Relaxed crystal structures

Sr2HoOsO6 (I4/m), relaxed in r2SCAN:
{"group": "I4/m", "cell": {"a": 5.752, "c": 8.288}, "sites": [["Sr", "4d", 0, 0.5, 0.25], ["Ho", "2a", 0, 0, 0], ["Os", "2b", 0, 0, 0.5], ["O", "4e", 0, 0, 0.2637], ["O", "8h", 0.2112, 0.319, 0]]}

Sr2TiReO6 (P4/nbm), relaxed in r2SCAN:
{"group": "P4/nbm", "origin": 1, "cell": {"a": 5.554, "c": 15.814}, "sites": [["Sr", "2c", 0, 0.5, 0], ["Sr", "2d", 0, 0.5, 0.5], ["Sr", "4h", 0, 0.5, 0.2575], ["Re", "4g", 0, 0, 0.1275], ["Ti", "4g", 0, 0, 0.3768], ["O", "2a", 0, 0, 0], ["O", "2b", 0, 0, 0.5], ["O", "4g", 0, 0, 0.2534], ["O", "8m", 0.2879, 0.7879, 0.1272], ["O", "8m", 0.2425, 0.7425, 0.3766]]}

Sr3Re2O9 (R-3m), relaxed in r2SCAN:
{"group": "R-3m", "cell": {"a": 5.523, "c": 20.061}, "sites": [["Sr", "3a", 0, 0, 0], ["Sr", "6c", 0, 0, 0.2084], ["Re", "6c", 0, 0, 0.3936], ["O", "9e", 0.5, 0, 0], ["O", "18h", 0.169, 0.831, 0.1069]]}

Sr2HfReO6 (Pmc21), relaxed in r2SCAN:
{"group": "Pmc2_1", "cell": {"a": 16.184, "b": 5.686, "c": 5.677}, "sites": [["Sr", "2a", 0, 0.7475, 0.515], ["Sr", "4c", 0.2424, 0.7502, 0.4917], ["Sr", "2b", 0.5, 0.748, 0.5317], ["Re", "4c", 0.122, 0.7504, 0.0057], ["Hf", "4c", 0.3723, 0.751, 0.008], ["O", "2a", 0, 0.8017, 1.001], ["O", "4c", 0.2451, 0.6999, 0.0141], ["O", "2b", 0.5, 0.8045, 0.9941], ["O", "4c", 0.1096, 0.4895, 0.7662], ["O", "4c", 0.135, 0.011, 0.2449], ["O", "4c", 0.3858, 0.4516, 0.8054], ["O", "4c", 0.3585, 0.0502, 0.2065]]}

Sr2ZrReO6 (Pmc21), relaxed in r2SCAN:
{"group": "Pmc2_1", "cell": {"a": 16.254, "b": 5.696, "c": 5.689}, "sites": [["Sr", "2a", 0, 0.7476, 0.515], ["Sr", "4c", 0.2409, 0.7498, 0.4902], ["Sr", "2b", 0.5, 0.7481, 0.5336], ["Re", "4c", 0.1214, 0.7503, 0.0052], ["Zr", "4c", 0.3717, 0.7514, 0.0077], ["O", "2a", 0, 0.8018, 1], ["O", "4c", 0.2437, 0.6995, 0.0141], ["O", "2b", 0.5, 0.8073, 0.9916], ["O", "4c", 0.109, 0.4892, 0.766], ["O", "4c", 0.1343, 0.0115, 0.2438], ["O", "4c", 0.3857, 0.4472, 0.809], ["O", "4c", 0.3573, 0.0554, 0.2007]]}

Sr2HfReO6 (P21/c), relaxed in r2SCAN:
{"group": "P2_1/n", "cell": {"a": 5.708, "b": 5.704, "c": 8.067, "beta": 90.02}, "sites": [["Sr", "4e", 0.997, 0.5198, 0.2505], ["Hf", "2a", 0, 0, 0], ["Re", "2d", 0, 0, 0.5], ["O", "4e", 0.0534, 0.9918, 0.2532], ["O", "4e", 0.7184, 0.7755, 0.0276], ["O", "4e", 0.2246, 0.7185, 0.9721]]}

Sr2HfReO6 (P-62c), relaxed in r2SCAN:
{"group": "P-62c", "cell": {"a": 5.767, "c": 18.546}, "sites": [["Sr", "2a", 0, 0, 0], ["Sr", "4f", "1/3", "2/3", 0.1429], ["Sr", "2d", "2/3", "1/3", 0.25], ["Hf", "4f", "2/3", "1/3", 0.0609], ["Re", "4e", 0, 0, 0.1848], ["O", "6g", 0.5622, 0, 0], ["O", "12i", 0.7803, 0.671, 0.1263], ["O", "6h", 0.2232, 0.3303, 0.25]]}
